Relaxed structures from a DFT study of an adlayer of PtCp on Si-terminated PtSi(011) (axes b < a < c)

They can include metastable forms and reference structures, such as a clean host or a free molecule. Learned potentials proposed many of the starting structures, and made any amorphous part.

A slab (C20H20Pt52Si48), relaxed in rev-vdW-DF2 with the first 48 atoms held:
140
Lattice="13.2958 0 0 -5.9615 11.8844 0 0 0 27.5" pbc="T T F"
Si 6.135 1.099 6
Si 12.101 1.52 6
Si 1.321 4.07 6
Si 7.286 4.491 6
Si -3.494 7.041 6
Si 2.472 7.462 6
Si 4.988 10.012 6
Si -2.342 10.433 6
Pt 3.877 0.831 6.859
Pt 8.06 2.352 6.859
Pt -0.938 3.802 6.859
Pt 3.245 5.323 6.859
Pt 7.544 6.773 6.859
Pt -1.569 8.294 6.859
Pt 2.729 9.744 6.859
Pt 6.912 11.265 6.859
Pt 10.164 0.376 7.21
Pt 1.167 1.826 7.21
Pt 5.35 3.347 7.21
Pt 9.648 4.797 7.21
Pt 0.535 6.318 7.21
Pt 4.834 7.768 7.21
Pt -4.279 9.289 7.21
Pt 0.019 10.739 7.21
Si 7.906 0.108 8.069
Si 10.422 2.658 8.069
Si 3.091 3.079 8.069
Si 5.607 5.629 8.069
Si -1.723 6.051 8.069
Si 0.793 8.601 8.069
Si 6.758 9.022 8.069
Si -4.021 11.572 8.069
Si 4.608 0.151 9.099
Si 7.124 2.701 9.099
Si -0.206 3.122 9.099
Si 2.31 5.672 9.099
Si 8.275 6.093 9.099
Si -2.505 8.643 9.099
Si 3.461 9.065 9.099
Si 5.977 11.615 9.099
Pt 0.567 0.984 9.958
Pt 4.866 2.433 9.958
Pt 9.049 3.955 9.958
Pt 0.051 5.405 9.958
Pt 4.234 6.926 9.958
Pt 8.533 8.376 9.958
Pt -0.58 9.897 9.958
Pt 3.719 11.347 9.958
Pt 6.383 4.945 10.245
Pt -3.245 10.887 10.245
Pt 6.927 0.457 10.277
Pt 11.147 1.947 10.26
Pt 2.144 3.416 10.29
Pt -2.699 6.398 10.279
Pt 1.518 7.888 10.26
Pt 5.811 9.358 10.289
Si 8.906 1.655 11.1
Si -1.947 4.258 11.075
Si 4.136 4.625 11.063
Si -0.721 7.598 11.104
Si 1.719 10.201 11.068
Si 7.803 10.566 11.062
Si 2.857 1.286 11.177
Si 6.526 7.228 11.179
Si -0.434 1.17 12.286
Si 5.497 1.722 12.284
Si 8.069 4.311 12.284
Si 0.699 4.57 12.263
Si 3.234 7.108 12.286
Si 9.165 7.665 12.288
Si -1.56 10.249 12.284
Si 4.365 10.509 12.261
Pt 5.779 4.004 12.966
Pt 10.031 5.546 13.016
Pt -3.85 9.946 12.968
Pt 0.402 11.485 13.007
Pt 10.493 0.947 13.084
Pt -1.218 3.333 13.139
Pt 2.947 4.818 13.1
Pt 0.867 6.893 13.092
Pt 2.448 9.272 13.125
Pt 6.613 10.76 13.096
Pt 7.86 2.013 13.235
Pt 1.498 2.329 13.155
Pt -1.764 7.96 13.241
Pt 5.165 8.27 13.154
Pt 3.609 0.544 13.349
Pt 7.277 6.489 13.352
Si 9.825 3.194 14.02
Si -1.042 5.687 14.027
Si 0.205 9.146 14.04
Si 2.617 11.623 14.031
Si 1.309 0.038 14.182
Si 3.87 2.893 14.247
Si 4.979 5.98 14.183
Si 7.536 8.841 14.256
Pt 10.727 4.688 15.581
Pt 1.047 10.69 15.586
Pt 3.691 4.771 15.742
Pt 7.339 10.729 15.74
H 0.732 5.748 16.801
H 4.392 11.809 16.757
H 5.248 1.177 16.909
H 9.079 7.042 16.937
H 8.062 4.542 17.029
H -1.641 10.531 17.024
H 12.479 1.534 17.111
H 2.803 7.432 17.137
C 5.817 0.307 17.231
C 1.703 5.485 17.215
C 9.618 6.148 17.244
C -0.624 10.848 17.249
C 5.348 11.512 17.184
C 12.441 0.469 17.339
C 9.09 4.821 17.254
C 2.806 6.366 17.36
H 1.535 3.267 17.486
C 2.136 4.173 17.538
H 5.097 9.303 17.458
C 5.729 10.187 17.517
C 7.196 0.285 17.553
H 7.857 1.149 17.585
C 10.148 3.921 17.643
C -2.298 6.073 17.569
H -1.609 6.913 17.616
C 0.462 9.987 17.649
H 10.052 2.851 17.817
C -1.961 4.699 17.823
C 3.936 5.606 17.827
C 1.623 10.81 17.818
C -5.72 11.556 17.825
C 3.518 4.236 17.936
H 0.4 8.92 17.85
C 7.107 10.203 17.932
H 1.216 0.039 18.138
H 4.902 6.007 18.125
H -0.995 4.328 18.154
H 2.6 10.479 18.163
H 4.11 3.416 18.334
H 7.664 9.364 18.341

A slab (C20H20Pt52Si48), relaxed in rev-vdW-DF2 with the first 48 atoms held:
140
Lattice="13.2958 0 0 -5.9615 11.8844 0 0 0 27.5" pbc="T T F"
Si 6.135 1.099 6
Si 12.101 1.52 6
Si 1.321 4.07 6
Si 7.286 4.491 6
Si -3.494 7.041 6
Si 2.472 7.462 6
Si 4.988 10.012 6
Si -2.342 10.433 6
Pt 3.877 0.831 6.859
Pt 8.06 2.352 6.859
Pt -0.938 3.802 6.859
Pt 3.245 5.323 6.859
Pt 7.544 6.773 6.859
Pt -1.569 8.294 6.859
Pt 2.729 9.744 6.859
Pt 6.912 11.265 6.859
Pt 10.164 0.376 7.21
Pt 1.167 1.826 7.21
Pt 5.35 3.347 7.21
Pt 9.648 4.797 7.21
Pt 0.535 6.318 7.21
Pt 4.834 7.768 7.21
Pt -4.279 9.289 7.21
Pt 0.019 10.739 7.21
Si 7.906 0.108 8.069
Si 10.422 2.658 8.069
Si 3.091 3.079 8.069
Si 5.607 5.629 8.069
Si -1.723 6.051 8.069
Si 0.793 8.601 8.069
Si 6.758 9.022 8.069
Si -4.021 11.572 8.069
Si 4.608 0.151 9.099
Si 7.124 2.701 9.099
Si -0.206 3.122 9.099
Si 2.31 5.672 9.099
Si 8.275 6.093 9.099
Si -2.505 8.643 9.099
Si 3.461 9.065 9.099
Si 5.977 11.615 9.099
Pt 0.567 0.984 9.958
Pt 4.866 2.433 9.958
Pt 9.049 3.955 9.958
Pt 0.051 5.405 9.958
Pt 4.234 6.926 9.958
Pt 8.533 8.376 9.958
Pt -0.58 9.897 9.958
Pt 3.719 11.347 9.958
Pt 6.947 0.472 10.282
Pt 11.152 1.94 10.275
Pt 2.133 3.441 10.28
Pt 6.338 4.909 10.271
Pt -2.682 6.414 10.282
Pt 1.523 7.882 10.275
Pt 5.8 9.383 10.28
Pt -3.291 10.852 10.271
Si 2.875 1.291 11.05
Si -1.941 4.264 11.049
Si 6.542 7.233 11.05
Si 1.726 10.207 11.049
Si 8.926 1.653 11.137
Si 4.112 4.623 11.132
Si -0.703 7.596 11.137
Si 7.779 10.566 11.132
Si -0.39 1.263 12.283
Si 5.573 1.721 12.272
Si 8.094 4.234 12.286
Si 0.757 4.696 12.27
Si 3.277 7.205 12.283
Si 9.24 7.663 12.272
Si -1.535 10.177 12.286
Si 4.424 10.638 12.27
Pt 1.609 2.558 12.973
Pt 10.094 5.529 12.979
Pt 5.276 8.501 12.974
Pt 0.465 11.472 12.979
Pt 3.628 0.427 13.106
Pt -1.187 3.399 13.103
Pt 7.295 6.369 13.106
Pt 2.48 9.341 13.103
Pt 10.556 0.986 13.184
Pt 5.741 3.955 13.177
Pt 0.927 6.928 13.184
Pt -3.888 9.897 13.177
Pt 7.912 2.026 13.289
Pt 3.096 4.994 13.284
Pt -1.717 7.968 13.289
Pt 6.763 10.936 13.284
Si 1.411 0.269 14.109
Si 3.784 2.732 14.098
Si 9.895 3.25 14.123
Si -1.02 5.704 14.097
Si 5.079 6.211 14.109
Si 7.452 8.674 14.098
Si 0.267 9.192 14.123
Si 2.647 11.646 14.097
Pt 2.083 1.937 15.609
Pt 10.581 4.932 15.614
Pt 5.75 7.878 15.609
Pt 0.953 10.874 15.614
H -0.735 2.731 16.728
H 2.932 8.673 16.727
H 5.122 1.521 16.791
H 1.018 4.768 16.831
H 8.787 7.461 16.791
H 4.686 10.709 16.833
H 7.818 4.963 17.006
H -1.811 10.908 17.005
C 0.287 2.672 17.1
C 3.954 8.613 17.099
C 5.673 0.66 17.163
C 1.206 3.751 17.171
C 8.836 5.273 17.238
C 9.339 6.601 17.163
C 4.873 9.692 17.172
C -0.794 11.217 17.237
C 7.049 0.629 17.49
C 0.96 1.481 17.537
H 7.728 1.479 17.472
C -2.581 6.572 17.489
H -1.903 7.423 17.47
C 4.626 7.421 17.536
C 2.457 3.239 17.614
C 6.124 9.178 17.615
H 0.504 0.501 17.663
C 9.904 4.41 17.678
H 4.17 6.441 17.661
C 0.273 10.352 17.677
H 3.371 3.812 17.756
C -2.215 5.222 17.818
H 7.038 9.751 17.759
C 1.452 11.162 17.818
C 2.315 1.831 17.862
H 9.815 3.361 17.948
C 5.981 7.77 17.862
H 0.183 9.302 17.946
H -1.253 4.89 18.2
H 2.413 10.829 18.201
H 3.063 1.178 18.303
H 6.729 7.117 18.303

A slab (C25H25Pt53Si48), relaxed in rev-vdW-DF2 with the first 48 atoms held:
151
Lattice="13.2958 0 0 -5.9615 11.8844 0 0 0 27.5" pbc="T T F"
Si 6.135 1.099 6
Si 12.101 1.52 6
Si 1.321 4.07 6
Si 7.286 4.491 6
Si -3.494 7.041 6
Si 2.472 7.462 6
Si 4.988 10.012 6
Si -2.342 10.433 6
Pt 3.877 0.831 6.859
Pt 8.06 2.352 6.859
Pt -0.938 3.802 6.859
Pt 3.245 5.323 6.859
Pt 7.544 6.773 6.859
Pt -1.569 8.294 6.859
Pt 2.729 9.744 6.859
Pt 6.912 11.265 6.859
Pt 10.164 0.376 7.21
Pt 1.167 1.826 7.21
Pt 5.35 3.347 7.21
Pt 9.648 4.797 7.21
Pt 0.535 6.318 7.21
Pt 4.834 7.768 7.21
Pt -4.279 9.289 7.21
Pt 0.019 10.739 7.21
Si 7.906 0.108 8.069
Si 10.422 2.658 8.069
Si 3.091 3.079 8.069
Si 5.607 5.629 8.069
Si -1.723 6.051 8.069
Si 0.793 8.601 8.069
Si 6.758 9.022 8.069
Si -4.021 11.572 8.069
Si 4.608 0.151 9.099
Si 7.124 2.701 9.099
Si -0.206 3.122 9.099
Si 2.31 5.672 9.099
Si 8.275 6.093 9.099
Si -2.505 8.643 9.099
Si 3.461 9.065 9.099
Si 5.977 11.615 9.099
Pt 0.567 0.984 9.958
Pt 4.866 2.433 9.958
Pt 9.049 3.955 9.958
Pt 0.051 5.405 9.958
Pt 4.234 6.926 9.958
Pt 8.533 8.376 9.958
Pt -0.58 9.897 9.958
Pt 3.719 11.347 9.958
Pt 11.158 1.962 10.243
Pt 6.327 4.922 10.207
Pt -2.657 6.423 10.245
Pt 6.945 0.47 10.26
Pt 2.128 3.452 10.261
Pt 1.544 7.905 10.279
Pt 5.79 9.366 10.291
Pt -3.271 10.869 10.297
Si 2.889 1.306 11.114
Si 8.913 1.64 11.126
Si -1.908 4.256 11.096
Si 4.085 4.626 11.149
Si 6.546 7.216 11.057
Si -0.678 7.578 11.141
Si 1.688 10.213 11.149
Si 7.786 10.563 11.076
Si -0.436 1.222 12.272
Si 5.52 1.647 12.304
Si 8.07 4.152 12.266
Si 3.223 7.17 12.275
Si 9.227 7.637 12.251
Si -1.609 10.125 12.318
Si 4.331 10.565 12.258
Si 0.682 4.66 12.363
Pt 5.787 4.012 12.88
Pt 10.019 5.411 12.9
Pt 10.542 0.967 12.994
Pt 1.526 2.439 12.953
Pt 0.978 6.92 12.991
Pt 5.17 8.422 13.012
Pt 0.389 11.34 13.008
Pt 7.303 6.389 13.129
Pt 6.669 10.837 13.148
Pt 3.569 0.402 13.212
Pt -1.231 3.391 13.211
Pt -1.775 7.869 13.205
Pt -3.937 9.89 13.197
Pt 7.891 1.862 13.322
Pt 3.045 4.86 13.323
Pt 2.417 9.382 13.271
Si 5.021 6.058 13.999
Si 7.441 8.668 14.023
Si 1.32 0.221 14.119
Si 9.785 3.158 14.113
Si 0.137 9.12 14.182
Si 2.761 11.618 14.225
Si 3.356 2.764 14.505
Si -1.647 5.387 14.623
Pt 5.509 1.881 14.805
Pt -0.118 6.859 15.41
Pt 6.006 7.53 15.555
H -0.287 0.67 15.847
C 0.818 0.572 15.938
Pt 10.953 3.684 16.028
C -0.339 9.57 16.116
H -0.893 10.522 16.064
H 7.278 3.24 16.227
H 0.891 2.791 16.299
H -2.17 8.279 16.549
C 1.366 1.844 16.56
C 6.536 2.529 16.601
C -1.085 8.366 16.622
H 7.682 0.594 16.677
Pt 3.519 2.087 16.694
H -4.909 10.331 16.75
H 1.72 10.283 16.766
H 3.633 8.85 16.937
C 0.93 9.545 16.892
C -4.775 11.397 16.934
C 6.888 1.207 17.101
C 4.565 8.373 17.23
H 3.987 6.199 17.341
H 6 10.091 17.336
C 4.762 6.961 17.407
C 5.813 9.023 17.422
C 5.426 2.985 17.462
C -0.237 7.652 17.521
H 5.156 4.034 17.572
H 9.728 1.277 17.673
C 6.148 6.743 17.719
C 6.798 8.018 17.71
C 0.992 8.425 17.67
C 10.302 2.183 17.848
C 1.831 1.53 17.891
C 9.752 3.508 17.945
H 8.696 3.76 17.929
H 6.616 5.788 17.944
H 7.85 8.194 17.922
C 1.754 0.067 18.034
H 12.399 1.436 18.007
C 11.701 2.268 18.037
C 6.044 0.857 18.136
C -1.249 3.638 18.219
C 10.841 4.41 18.19
H -0.562 6.875 18.211
H 1.828 8.124 18.299
C 5.13 1.944 18.39
H -0.246 4.031 18.368
H -2.544 5.479 18.366
H 1.756 2.204 18.748
H 0.076 11.784 18.656
H -3.839 11.403 18.902
H 4.525 2.054 19.289

A slab (C25H25Pt53Si48), relaxed in rev-vdW-DF2 with the first 48 atoms held:
151
Lattice="13.2958 0 0 -5.9615 11.8844 0 0 0 27.5" pbc="T T F"
Si 6.135 1.099 6
Si 12.101 1.52 6
Si 1.321 4.07 6
Si 7.286 4.491 6
Si -3.494 7.041 6
Si 2.472 7.462 6
Si 4.988 10.012 6
Si -2.342 10.433 6
Pt 3.877 0.831 6.859
Pt 8.06 2.352 6.859
Pt -0.938 3.802 6.859
Pt 3.245 5.323 6.859
Pt 7.544 6.773 6.859
Pt -1.569 8.294 6.859
Pt 2.729 9.744 6.859
Pt 6.912 11.265 6.859
Pt 10.164 0.376 7.21
Pt 1.167 1.826 7.21
Pt 5.35 3.347 7.21
Pt 9.648 4.797 7.21
Pt 0.535 6.318 7.21
Pt 4.834 7.768 7.21
Pt -4.279 9.289 7.21
Pt 0.019 10.739 7.21
Si 7.906 0.108 8.069
Si 10.422 2.658 8.069
Si 3.091 3.079 8.069
Si 5.607 5.629 8.069
Si -1.723 6.051 8.069
Si 0.793 8.601 8.069
Si 6.758 9.022 8.069
Si -4.021 11.572 8.069
Si 4.608 0.151 9.099
Si 7.124 2.701 9.099
Si -0.206 3.122 9.099
Si 2.31 5.672 9.099
Si 8.275 6.093 9.099
Si -2.505 8.643 9.099
Si 3.461 9.065 9.099
Si 5.977 11.615 9.099
Pt 0.567 0.984 9.958
Pt 4.866 2.433 9.958
Pt 9.049 3.955 9.958
Pt 0.051 5.405 9.958
Pt 4.234 6.926 9.958
Pt 8.533 8.376 9.958
Pt -0.58 9.897 9.958
Pt 3.719 11.347 9.958
Pt 6.946 0.48 10.231
Pt 11.16 1.954 10.243
Pt 6.336 4.924 10.207
Pt 2.143 3.446 10.264
Pt -2.678 6.412 10.295
Pt 1.525 7.9 10.292
Pt 5.793 9.365 10.288
Pt -3.268 10.866 10.296
Si 2.895 1.298 11.119
Si 8.919 1.637 11.106
Si -1.925 4.258 11.072
Si 6.548 7.215 11.07
Si 1.708 10.215 11.108
Si 7.789 10.561 11.072
Si 4.098 4.629 11.15
Si -0.707 7.597 11.161
Si -0.416 1.224 12.271
Si 5.51 1.667 12.309
Si 8.12 4.153 12.295
Si 0.722 4.661 12.293
Si 3.194 7.157 12.299
Si 9.26 7.611 12.272
Si -1.603 10.15 12.305
Si 4.351 10.556 12.254
Pt 5.806 4.026 12.878
Pt 0.421 11.351 12.915
Pt 10.573 0.953 13.018
Pt 1.543 2.448 12.971
Pt 10.083 5.418 12.991
Pt 5.191 8.408 13.003
Pt -1.191 3.388 13.137
Pt 7.338 6.374 13.131
Pt 3.584 0.411 13.222
Pt 0.887 6.917 13.159
Pt 2.428 9.337 13.219
Pt -3.921 9.885 13.174
Pt 6.693 10.834 13.151
Pt 7.882 1.833 13.276
Pt 3.033 4.879 13.317
Pt -1.763 7.914 13.325
Si 5.029 6.064 13.989
Si 7.45 8.665 14.012
Si 1.333 0.225 14.122
Si 9.804 2.997 14.124
Si 0.176 9.195 14.133
Si -1.004 5.749 14.204
Si 2.742 11.58 14.203
Si 3.36 2.779 14.526
Pt 5.524 1.92 14.812
Pt 10.664 4.546 15.534
Pt 6.031 7.524 15.545
H -0.314 10.874 15.828
H -0.279 0.602 15.884
C -0.199 9.775 15.931
C 0.829 0.535 15.951
Pt -1.58 6.966 16.157
H 0.889 2.754 16.342
H 7.319 3.212 16.296
H -2.426 9.578 16.309
C -1.442 9.161 16.525
C 1.364 1.804 16.592
C 6.569 2.491 16.639
H 7.731 0.556 16.705
Pt 3.524 2.06 16.697
H 1.926 9.671 16.712
H -4.837 10.284 16.715
C 0.885 9.399 16.878
C -4.719 11.349 16.918
C 6.923 1.161 17.117
H 3.777 8.866 17.268
H -0.803 3.656 17.375
H 4.03 6.178 17.374
C 4.844 6.898 17.437
C 4.707 8.325 17.407
C 5.446 2.923 17.497
C -1.691 4.277 17.481
C 5.998 8.9 17.534
H 6.229 9.963 17.531
H 9.958 2.747 17.554
C 10.257 3.793 17.603
H 5.17 3.968 17.633
C 6.239 6.591 17.602
C 6.954 7.832 17.64
H 6.674 5.601 17.688
C -1.063 8.521 17.727
H 8.03 7.933 17.759
C 1.85 1.475 17.909
C 0.385 8.658 17.896
C 1.811 0.008 18.021
C -1.654 5.655 17.992
C 6.062 0.784 18.13
C 9.488 4.836 18.255
C 5.142 1.862 18.396
H 8.432 4.751 18.502
C 10.304 5.912 18.517
H -0.754 6.007 18.502
H -1.738 8.293 18.55
H 0.094 11.7 18.629
H 0.953 8.228 18.722
H 1.782 2.133 18.778
H -3.753 11.336 18.871
H -3.304 6.832 19.008
H 4.524 1.949 19.288

A slab (C25H25Pt53Si48), relaxed in rev-vdW-DF2 with the first 48 atoms held:
151
Lattice="13.2958 0 0 -5.9615 11.8844 0 0 0 27.5" pbc="T T F"
Si 6.135 1.099 6
Si 12.101 1.52 6
Si 1.321 4.07 6
Si 7.286 4.491 6
Si -3.494 7.041 6
Si 2.472 7.462 6
Si 4.988 10.012 6
Si -2.342 10.433 6
Pt 3.877 0.831 6.859
Pt 8.06 2.352 6.859
Pt -0.938 3.802 6.859
Pt 3.245 5.323 6.859
Pt 7.544 6.773 6.859
Pt -1.569 8.294 6.859
Pt 2.729 9.744 6.859
Pt 6.912 11.265 6.859
Pt 10.164 0.376 7.21
Pt 1.167 1.826 7.21
Pt 5.35 3.347 7.21
Pt 9.648 4.797 7.21
Pt 0.535 6.318 7.21
Pt 4.834 7.768 7.21
Pt -4.279 9.289 7.21
Pt 0.019 10.739 7.21
Si 7.906 0.108 8.069
Si 10.422 2.658 8.069
Si 3.091 3.079 8.069
Si 5.607 5.629 8.069
Si -1.723 6.051 8.069
Si 0.793 8.601 8.069
Si 6.758 9.022 8.069
Si -4.021 11.572 8.069
Si 4.608 0.151 9.099
Si 7.124 2.701 9.099
Si -0.206 3.122 9.099
Si 2.31 5.672 9.099
Si 8.275 6.093 9.099
Si -2.505 8.643 9.099
Si 3.461 9.065 9.099
Si 5.977 11.615 9.099
Pt 0.567 0.984 9.958
Pt 4.866 2.433 9.958
Pt 9.049 3.955 9.958
Pt 0.051 5.405 9.958
Pt 4.234 6.926 9.958
Pt 8.533 8.376 9.958
Pt -0.58 9.897 9.958
Pt 3.719 11.347 9.958
Pt 2.138 3.462 10.228
Pt 1.537 7.902 10.248
Pt 5.797 9.389 10.239
Pt 6.961 0.455 10.291
Pt 11.158 1.96 10.268
Pt 6.347 4.921 10.303
Pt -2.679 6.396 10.299
Pt -3.289 10.873 10.267
Si 2.858 1.309 11.053
Si 8.914 1.655 11.115
Si -1.944 4.259 11.121
Si 4.123 4.607 11.148
Si 6.538 7.239 11.071
Si -0.704 7.598 11.13
Si 7.759 10.587 11.122
Si 1.733 10.189 11.156
Si 3.248 7.184 12.248
Si -1.579 10.096 12.248
Si -0.44 1.257 12.289
Si 5.52 1.63 12.297
Si 7.993 4.174 12.302
Si 0.699 4.652 12.289
Si 9.17 7.527 12.291
Si 4.383 10.589 12.273
Pt 1.542 2.482 12.916
Pt 5.285 8.45 12.913
Pt 0.911 6.921 12.979
Pt -3.945 9.827 13.017
Pt 3.577 0.347 13.085
Pt 10.534 0.971 13.067
Pt 10.008 5.394 13.069
Pt 0.391 11.301 13.067
Pt -1.21 3.43 13.239
Pt 5.649 3.859 13.226
Pt 3.04 4.914 13.243
Pt 7.159 6.318 13.166
Pt 7.816 1.879 13.262
Pt -1.806 7.849 13.254
Pt 2.487 9.358 13.288
Pt 6.758 10.92 13.285
Si 9.723 3.082 14.033
Si 3.674 2.646 14.14
Si 7.449 8.659 14.053
Si 1.386 0.275 14.153
Si -0.959 5.748 14.238
Si 4.903 6.229 14.179
Si 0.062 9.13 14.172
Si 2.652 11.643 14.215
Pt 4.28 8.1 15.492
Pt 10.698 4.285 15.635
Pt 1.609 8.147 15.59
Pt 3.016 1.028 15.724
H 1.106 3.908 15.981
H 8.516 6.282 15.966
C 7.508 8.334 15.964
C -0.249 5.748 16.063
Pt 2.985 10.462 16.101
C 0.972 4.928 16.344
C 7.661 6.881 16.284
H 8.327 8.981 16.331
C 6.186 8.694 16.566
H -1.064 5.313 16.712
C 0.055 7.084 16.695
H 5.949 9.725 16.818
C 6.574 6.438 16.968
H -0.756 7.751 16.991
H -0.806 10.859 17.048
H 8.511 1.224 17.097
C 1.841 5.639 17.11
C 5.627 7.535 17.179
H 10.972 0.05 17.267
H 5.58 1.621 17.327
H 8.568 4.056 17.32
H 6.398 5.41 17.287
H 10.534 2.186 17.407
H 2.82 5.297 17.449
C 1.296 6.968 17.398
C -1.551 11.592 17.355
C 4.63 1.11 17.468
H -3.414 10.371 17.548
C 8.728 0.275 17.585
C 10.664 3.24 17.626
C 9.609 4.249 17.58
C -2.927 11.343 17.584
C 4.076 11.518 17.642
C 3.383 1.738 17.827
C 2.387 0.71 17.885
H 4.911 7.55 18.004
H 3.236 2.786 18.072
H 1.349 0.843 18.176
H 1.587 7.572 18.259
C 10.056 5.352 18.373
C -1.595 3.76 18.466
H 9.501 6.276 18.525
C 1.915 11.493 18.514
C 3.952 10.429 18.568
H -0.655 3.257 18.686
H 0.873 11.734 18.704
C -1.976 5.035 18.91
H 4.753 9.755 18.86
C 2.638 10.436 19.093
H -1.37 5.696 19.529
H 2.244 9.719 19.81

A slab (C25H25Pt53Si48), relaxed in rev-vdW-DF2 with the first 48 atoms held:
151
Lattice="13.2958 0 0 -5.9615 11.8844 0 0 0 27.5" pbc="T T F"
Si 6.135 1.099 6
Si 12.101 1.52 6
Si 1.321 4.07 6
Si 7.286 4.491 6
Si -3.494 7.041 6
Si 2.472 7.462 6
Si 4.988 10.012 6
Si -2.342 10.433 6
Pt 3.877 0.831 6.859
Pt 8.06 2.352 6.859
Pt -0.938 3.802 6.859
Pt 3.245 5.323 6.859
Pt 7.544 6.773 6.859
Pt -1.569 8.294 6.859
Pt 2.729 9.744 6.859
Pt 6.912 11.265 6.859
Pt 10.164 0.376 7.21
Pt 1.167 1.826 7.21
Pt 5.35 3.347 7.21
Pt 9.648 4.797 7.21
Pt 0.535 6.318 7.21
Pt 4.834 7.768 7.21
Pt -4.279 9.289 7.21
Pt 0.019 10.739 7.21
Si 7.906 0.108 8.069
Si 10.422 2.658 8.069
Si 3.091 3.079 8.069
Si 5.607 5.629 8.069
Si -1.723 6.051 8.069
Si 0.793 8.601 8.069
Si 6.758 9.022 8.069
Si -4.021 11.572 8.069
Si 4.608 0.151 9.099
Si 7.124 2.701 9.099
Si -0.206 3.122 9.099
Si 2.31 5.672 9.099
Si 8.275 6.093 9.099
Si -2.505 8.643 9.099
Si 3.461 9.065 9.099
Si 5.977 11.615 9.099
Pt 0.567 0.984 9.958
Pt 4.866 2.433 9.958
Pt 9.049 3.955 9.958
Pt 0.051 5.405 9.958
Pt 4.234 6.926 9.958
Pt 8.533 8.376 9.958
Pt -0.58 9.897 9.958
Pt 3.719 11.347 9.958
Pt 6.942 0.47 10.247
Pt 11.153 1.954 10.23
Pt 6.332 4.928 10.209
Pt 2.142 3.445 10.27
Pt -2.673 6.395 10.293
Pt 1.54 7.901 10.313
Pt 5.79 9.37 10.289
Pt -3.269 10.873 10.296
Si 2.903 1.298 11.119
Si 8.909 1.64 11.113
Si -1.933 4.25 11.084
Si 6.543 7.221 11.068
Si -0.7 7.612 11.113
Si 1.695 10.223 11.149
Si 7.787 10.564 11.073
Si 4.099 4.633 11.155
Si -0.403 1.23 12.274
Si 5.532 1.694 12.314
Si 8.116 4.221 12.266
Si 0.752 4.635 12.263
Si 3.219 7.175 12.287
Si 9.236 7.653 12.272
Si -1.578 10.193 12.306
Si 4.336 10.577 12.265
Pt 5.823 4.049 12.885
Pt 10.576 0.988 13.002
Pt 1.563 2.44 12.972
Pt 0.942 6.895 13.036
Pt 5.178 8.433 13
Pt 0.428 11.399 13
Pt 10.066 5.49 13.069
Pt 3.607 0.437 13.234
Pt -1.176 3.397 13.17
Pt 7.318 6.425 13.158
Pt -1.76 7.945 13.209
Pt -3.911 9.918 13.189
Pt 6.688 10.85 13.153
Pt 7.899 1.891 13.308
Pt 3.062 4.879 13.33
Pt 2.409 9.367 13.268
Si 9.816 3.134 13.998
Si 5.035 6.074 14.025
Si 7.452 8.699 14.035
Si 1.348 0.232 14.137
Si -1.051 5.664 14.153
Si 0.158 9.229 14.23
Si 2.761 11.628 14.221
Si 3.348 2.799 14.543
Pt 5.514 1.96 14.824
Pt 10.885 4.355 15.647
Pt 0.028 7.146 15.559
Pt 5.969 7.595 15.562
H -0.248 0.576 15.912
H -0.973 10.787 15.947
C 0.863 0.538 15.974
H 7.191 3.516 16.15
C -0.37 9.877 16.097
H 0.86 2.76 16.354
C 1.363 1.824 16.608
C 6.507 2.772 16.568
H -2.123 8.502 16.568
H 7.795 0.937 16.739
Pt 3.514 2.15 16.736
C -1.048 8.665 16.664
H 3.633 9.155 16.736
H -4.731 10.299 16.743
H 1.63 10.751 16.711
C 0.884 9.977 16.876
C -4.652 11.367 16.945
C 6.963 1.513 17.142
C 4.512 8.635 17.108
H 6.058 10.254 17.195
H 3.778 6.517 17.31
C 5.792 9.209 17.333
C 5.373 3.195 17.418
C 4.6 7.227 17.376
H 9.351 2.44 17.475
C 10.002 3.307 17.549
H 5.03 4.227 17.47
H 8.54 5.02 17.493
C 9.568 4.676 17.576
C -0.17 8.062 17.613
H 12.056 2.405 17.708
C 11.424 3.289 17.683
C -2.576 5.499 17.728
C 6.687 8.161 17.735
C 1.007 8.914 17.724
C -1.425 4.644 17.782
H -2.578 6.583 17.783
C 5.95 6.936 17.779
C 1.849 1.516 17.932
H -0.391 4.963 17.891
C 1.857 0.048 18.048
H 7.734 8.282 18
H 6.33 5.97 18.099
C 6.155 1.161 18.204
C 5.164 2.191 18.408
H -0.451 7.311 18.35
H 1.855 8.703 18.374
H 6.222 0.237 18.776
H 1.748 2.172 18.8
H -3.693 11.392 18.901
H 4.562 2.308 19.308
